Relaxed surfaces of ScF3 (Pm-3m)

Miller indices refer to the conventional cell with roughly a = 4.0 Å. A slab's termination, or an adsorbate's site, needn't be the most stable one. Unless it was free, the lattice is the bulk crystal's, which may come from another functional.

A (100) slab (24 F and 8 Sc atoms), relaxed in r2SCAN+rVV10:
32
Lattice="5.6883 0 0 0 5.6883 0 0 0 30.9889" pbc="T T F"
F 0 0 7.39
Sc 0 0 9.218
F 1.456 1.456 9.371
F 4.233 1.456 9.371
F 1.456 4.233 9.371
F 4.233 4.233 9.371
Sc 2.844 2.844 9.638
F 0 0 11.375
F 2.844 2.844 11.56
Sc 0 0 13.35
F 1.425 1.425 13.478
F 4.264 1.425 13.478
F 1.425 4.264 13.478
F 4.264 4.264 13.478
Sc 2.844 2.844 13.609
F 0 0 15.405
F 2.844 2.844 15.584
Sc 0 0 17.38
F 1.419 1.419 17.51
F 4.269 1.419 17.51
F 1.419 4.269 17.51
F 4.269 4.269 17.51
Sc 2.844 2.844 17.639
F 0 0 19.428
F 2.844 2.844 19.614
Sc 0 0 21.351
F 1.389 1.389 21.618
F 4.3 1.389 21.618
F 1.389 4.3 21.618
F 4.3 4.3 21.618
Sc 2.844 2.844 21.771
F 2.844 2.844 23.599

A (100) slab (12 F and 4 Sc atoms), relaxed in r2SCAN+rVV10 with the first 8 atoms held:
16
Lattice="4.0222 0 0 0 4.0222 0 0 0 28.9778" pbc="T T F"
Sc 0 0 11.472
F 2.011 0 11.472
F 0 2.011 11.472
F 0 0 13.483
Sc 0 0 15.494
F 2.011 0 15.494
F 0 2.011 15.494
F 0 0 17.506
F 2.011 0 7.048
F 0 2.011 7.048
Sc 0 0 7.42
F 0 0 9.342
F 2.011 0 19.461
F 0 2.011 19.461
Sc 0 0 19.642
F 0 0 21.545

A (110) slab (15 F and 5 Sc atoms), relaxed in r2SCAN+rVV10:
20
Lattice="4.0222 0 0 0 5.6883 0 0 0 29.1207" pbc="T T F"
F 0 3.004 7.118
Sc 0 2.979 8.935
F 2.011 2.976 9.128
F 0 1.435 10.204
F 0 4.504 10.224
Sc 0 0.137 11.722
F 2.011 0.139 11.77
F 0 1.581 13.12
F 0 4.389 13.128
Sc 0 2.982 14.56
F 2.011 2.979 14.56
F 0 1.581 16
F 0 4.389 15.993
Sc 0 0.137 17.398
F 2.011 0.139 17.351
F 0 1.435 18.917
F 0 4.504 18.896
F 2.011 2.976 19.992
Sc 0 2.979 20.185
F 0 3.004 22.003
